Relaxed structures from a DFT study of the reaction Si2H6* → 2 SiH3* on Si-terminated C54-TiSi2(111) precovered with 4.4 CH3CH(CH3)O per nm²

They can include metastable forms and reference structures, such as a clean host or a free molecule. Learned potentials proposed many of the starting structures, and made any amorphous part.

A slab (C18H42O6Si48Ti24), relaxed in rev-vdW-DF2 with the first 30 atoms held:
138
Lattice="11.8869 0 0 -3.2621 11.4608 0 0 0 25" pbc="T T F"
Si 0.07 2.651 6
Si 6.014 2.651 6
Si 2.945 6.471 6
Si 8.889 6.471 6
Si -0.123 10.292 6
Si 5.82 10.292 6
Si 3.042 1.896 6.934
Si 8.986 1.896 6.934
Si -0.026 5.716 6.934
Si 5.917 5.716 6.934
Si 2.849 9.536 6.934
Si 8.792 9.536 6.934
Ti 5.072 0.384 7.256
Ti 11.016 0.384 7.256
Ti 2.004 4.204 7.256
Ti 7.947 4.204 7.256
Ti -1.065 8.024 7.256
Ti 4.879 8.024 7.256
Ti -0.968 3.448 8.19
Ti 4.975 3.448 8.19
Ti 1.907 7.269 8.19
Ti 7.85 7.269 8.19
Ti -1.162 11.089 8.19
Ti 4.782 11.089 8.19
Si 1.062 1.936 8.512
Si 7.005 1.936 8.512
Si 3.937 5.757 8.512
Si 9.88 5.757 8.512
Si 0.868 9.577 8.512
Si 6.812 9.577 8.512
Si 9.932 1.198 9.443
Si 0.927 5.027 9.449
Si 3.799 8.838 9.433
Si -2.11 8.856 9.447
Si 3.986 1.205 9.453
Si 6.848 5.015 9.456
Si 8.869 3.443 9.704
Si 2.931 3.463 9.741
Si -0.132 7.275 9.7
Si 5.789 7.275 9.71
Si 2.721 11.095 9.739
Si 8.669 11.086 9.736
Si -0.048 2.74 10.544
Si 8.748 6.487 10.512
Si 5.87 2.702 10.563
Si 2.827 6.486 10.587
Si 5.712 10.376 10.601
Si -0.178 10.355 10.699
Ti 1.956 1.201 11.09
Ti 7.916 1.209 11.118
Ti -1.094 5.015 11.078
Ti 1.837 8.781 11.083
Ti 7.754 8.802 11.067
Ti 4.857 4.992 11.157
Ti 7.833 4.219 11.86
Ti 4.717 7.982 11.89
Ti -1.116 8.054 11.867
Ti 4.957 0.357 11.99
Ti 10.93 0.369 11.996
Ti 1.923 4.238 11.975
Si 3.986 2.701 12.225
Si 9.857 2.739 12.191
Si 0.894 6.534 12.207
Si 6.726 6.513 12.22
Si -2.171 10.326 12.162
Si 3.789 10.363 12.192
Si 0.322 2.383 12.876
Si 9.056 6.445 12.853
Si 6.161 9.788 12.925
Si 6.338 2.402 13.059
Si 3.188 6.348 13.191
Si -0.047 9.472 13.626
O 0.795 10.958 13.828
O 1.06 3.532 13.92
O 6.945 10.98 13.897
H 10.433 4.612 14.475
H 4.292 1.358 14.633
H 1.878 0.817 14.684
O 6.591 2.337 14.736
H 5.793 4.908 14.736
H 9.242 1.129 14.757
H 8.047 3.824 14.844
H 3.251 8.896 14.832
H 0.883 5.34 14.866
O 3.155 6.157 14.877
C 3.962 0.387 15.03
H -1.04 7.156 14.991
C 9.743 0.206 15.106
C 0.608 4.3 15.099
H 9.055 8.93 15.062
O -0.166 9.026 15.232
H 4.613 10.596 15.229
C -0.888 4.193 15.319
H -0.185 1.091 15.351
C 2.538 0.523 15.514
H 10.684 3.151 15.467
C 7.208 3.424 15.456
H 4.87 7.146 15.507
C 6.184 4.518 15.688
C -1.003 7.966 15.744
H 2.683 11.327 15.692
C 3.81 7.04 15.814
C 3.131 8.396 15.805
C 5.499 10.786 15.845
C 10.967 0.526 15.938
H 2.056 8.277 15.988
C 9.468 8.479 15.978
H -1.097 11.058 15.966
H 2.477 3.809 16.061
H 5.967 9.82 16.1
C 1.67 11.409 16.103
H -1.153 4.755 16.228
H 2.513 1.318 16.271
C 1.405 3.825 16.298
H 5.34 4.1 16.258
H 6.62 5.356 16.256
H 8.809 7.646 16.271
H 8.18 11.058 16.285
H 8.508 2.11 16.605
H 1.075 2.825 16.615
H 3.547 9.042 16.591
H 1.365 10.456 16.552
H 10.684 1.125 16.818
C 7.754 2.888 16.77
H 0.596 6.967 16.829
H -2.427 9.228 16.786
H 5.172 11.272 16.775
H 4.957 0.724 16.885
C -0.371 7.448 17.027
H 1.247 4.518 17.138
H 4.098 5.392 17.22
C 3.738 6.426 17.207
H 8.22 3.702 17.347
H 6.937 2.459 17.371
H -1.034 6.712 17.507
H 2.701 6.437 17.578
H -0.211 8.278 17.734
H 4.351 7.017 17.905
